Relaxed surfaces of Ag3MgIn3 (R-3m)

Miller indices refer to the conventional cell with roughly a = 4.9 Å, c = 41.9 Å. A slab's termination, or an adsorbate's site, needn't be the most stable one. Unless it was free, the lattice is the bulk crystal's, which may come from another functional.

A (0001) slab (6 Ag, 6 In and 2 Mg atoms), relaxed in r2SCAN:
14
Lattice="4.7215 0 0 -2.3608 4.089 0 0 0 27.9788" pbc="T T F"
In 0 0 7.322
Ag 2.361 1.363 8.516
In 0 2.726 9.325
Ag 0 0 10.477
Mg 2.361 1.363 11.359
Ag 0 2.726 12.295
In 0 0 13.32
In 2.361 1.363 14.659
Ag 0 2.726 15.684
Mg 0 0 16.619
Ag 2.361 1.363 17.501
In 0 2.726 18.654
Ag 0 0 19.463
In 2.361 1.363 20.657
